Relaxed crystal structures

ScOsO4 (P21/c), relaxed in r2SCAN:
{"group": "P2_1/c", "cell": {"a": 7.366, "b": 5.131, "c": 7.24, "beta": 100.19}, "sites": [["Sc", "4e", 0.1605, 0.2394, 0.3557], ["Os", "4e", 0.3315, 0.7419, 0.1923], ["O", "4e", 0.0943, 0.5654, 0.1905], ["O", "4e", 0.2022, 0.0541, 0.1002], ["O", "4e", 0.3209, 0.6052, 0.9389], ["O", "4e", 0.4333, 0.0865, 0.8038]]}

ScIrO4 (I41md), relaxed in r2SCAN:
{"group": "I4_1md", "cell": {"a": 6.577, "c": 6.302}, "sites": [["Ir", "4a", 0, 0, 0], ["Sc", "4a", 0, 0, 0.4883], ["O", "8b", 0, 0.2972, 0.007], ["O", "8b", 0, 0.3077, 0.4804]]}

ScOsO4 (P2/c), relaxed in r2SCAN:
{"group": "P2/c", "cell": {"a": 4.65, "b": 5.643, "c": 5.206, "beta": 92.95}, "sites": [["Os", "2e", 0, 0.1544, 0.25], ["Sc", "2f", 0.5, 0.6623, 0.25], ["O", "4g", 0.2175, 0.1058, 0.94], ["O", "4g", 0.261, 0.3806, 0.4022]]}
